Relaxed surfaces of Ca3Pd3In (Cmcm)

Miller indices refer to the conventional cell with roughly a = 4.4 Å, b = 10.8 Å, c = 14.1 Å. A slab's termination, or an adsorbate's site, needn't be the most stable one. Unless it was free, the lattice is the bulk crystal's, which may come from another functional.

A (010) slab (12 Ca, 4 In and 12 Pd atoms), relaxed in RPBE:
28
Lattice="4.4458 0 0 0 14.3244 0 0 0 26.9387" pbc="T T F"
Ca 0 1.65 7.736
Ca 0 5.512 7.736
Pd 2.223 3.581 8.414
Pd 2.223 1.263 9.853
Pd 2.223 5.899 9.853
In 0 7.27 10.642
In 0 14.217 10.642
Ca 0 3.581 10.69
Ca 0 10.743 10.99
Pd 2.223 8.472 11.675
Pd 2.223 13.015 11.675
Ca 2.223 1.482 12.995
Ca 2.223 5.681 12.995
Pd 2.223 10.743 13.185
Pd 0 3.581 13.754
Ca 0 8.644 13.943
Ca 0 12.843 13.943
Pd 0 1.31 15.263
Pd 0 5.853 15.263
Ca 2.223 3.581 15.949
Ca 2.223 10.743 16.249
In 2.223 0.108 16.297
In 2.223 7.054 16.297
Pd 0 8.425 17.086
Pd 0 13.061 17.086
Pd 0 10.743 18.525
Ca 2.223 8.812 19.203
Ca 2.223 12.674 19.203

A (010) slab with H added as an adsorbate (24 Ca, 1 H, 8 In and 24 Pd atoms), relaxed in RPBE with the first 40 atoms held:
57
Lattice="8.8917 0 0 0 14.3244 0 0 0 26.9387" pbc="T T F"
Ca 0 1.65 6.486
Ca 4.446 1.65 6.486
Ca 0 5.512 6.486
Ca 4.446 5.512 6.486
Pd 2.223 3.581 7.164
Pd 6.669 3.581 7.164
Pd 2.223 1.263 8.603
Pd 6.669 1.263 8.603
Pd 2.223 5.899 8.603
Pd 6.669 5.899 8.603
Ca 0 3.581 9.44
Ca 4.446 3.581 9.44
In 0 7.27 9.392
In 4.446 7.27 9.392
In 0 14.217 9.392
In 4.446 14.217 9.392
Ca 0 10.743 9.74
Ca 4.446 10.743 9.74
Pd 2.223 8.472 10.425
Pd 6.669 8.472 10.425
Pd 2.223 13.015 10.425
Pd 6.669 13.015 10.425
Ca 2.223 1.482 11.745
Ca 6.669 1.482 11.745
Ca 2.223 5.681 11.745
Ca 6.669 5.681 11.745
Pd 2.223 10.743 11.935
Pd 6.669 10.743 11.935
Pd 0 3.581 12.504
Pd 4.446 3.581 12.504
Ca 0 8.644 12.693
Ca 4.446 8.644 12.693
Ca 0 12.843 12.693
Ca 4.446 12.843 12.693
Pd 0 1.31 14.013
Pd 4.446 1.31 14.013
Pd 0 5.853 14.013
Pd 4.446 5.853 14.013
Ca 2.223 3.581 14.699
Ca 6.669 3.581 14.699
Ca 2.226 10.759 15.004
Ca 6.666 10.759 15.004
In 2.202 0.115 15.071
In 6.69 0.115 15.071
In 2.219 7.044 15.091
In 6.673 7.044 15.091
Pd 0 8.522 15.741
Pd 4.446 13.079 15.836
Pd 4.446 8.433 15.861
Pd 0 12.944 15.855
Pd 4.446 10.759 17.278
Pd 0 10.752 17.511
Ca 2.212 8.849 17.987
Ca 6.68 8.849 17.987
Ca 2.233 12.681 17.982
Ca 6.659 12.681 17.982
H 0 9.661 18.859

A (010) slab with H added as an adsorbate (24 Ca, 1 H, 8 In and 24 Pd atoms), relaxed in RPBE with the first 40 atoms held:
57
Lattice="8.8917 0 0 0 14.3244 0 0 0 26.9387" pbc="T T F"
Ca 0 1.65 6.486
Ca 4.446 1.65 6.486
Ca 0 5.512 6.486
Ca 4.446 5.512 6.486
Pd 2.223 3.581 7.164
Pd 6.669 3.581 7.164
Pd 2.223 1.263 8.603
Pd 6.669 1.263 8.603
Pd 2.223 5.899 8.603
Pd 6.669 5.899 8.603
Ca 0 3.581 9.44
Ca 4.446 3.581 9.44
In 0 7.27 9.392
In 4.446 7.27 9.392
In 0 14.217 9.392
In 4.446 14.217 9.392
Ca 0 10.743 9.74
Ca 4.446 10.743 9.74
Pd 2.223 8.472 10.425
Pd 6.669 8.472 10.425
Pd 2.223 13.015 10.425
Pd 6.669 13.015 10.425
Ca 2.223 1.482 11.745
Ca 6.669 1.482 11.745
Ca 2.223 5.681 11.745
Ca 6.669 5.681 11.745
Pd 2.223 10.743 11.935
Pd 6.669 10.743 11.935
Pd 0 3.581 12.504
Pd 4.446 3.581 12.504
Ca 0 8.644 12.693
Ca 4.446 8.644 12.693
Ca 0 12.843 12.693
Ca 4.446 12.843 12.693
Pd 0 1.31 14.013
Pd 4.446 1.31 14.013
Pd 0 5.853 14.013
Pd 4.446 5.853 14.013
Ca 2.223 3.581 14.699
Ca 6.669 3.581 14.699
Ca 2.216 10.751 15.018
Ca 6.676 10.751 15.018
In 2.211 0.126 15.064
In 6.681 0.126 15.064
In 2.236 7.021 15.072
In 6.655 7.021 15.072
Pd 4.446 8.442 15.82
Pd 4.446 13.105 15.842
Pd 0 13.027 15.879
Pd 0 8.304 15.955
Pd 0 10.715 17.298
Pd 4.446 10.783 17.254
H 0 8.981 17.721
Ca 2.379 8.818 17.991
Ca 6.512 8.818 17.991
Ca 2.231 12.69 17.98
Ca 6.66 12.69 17.98
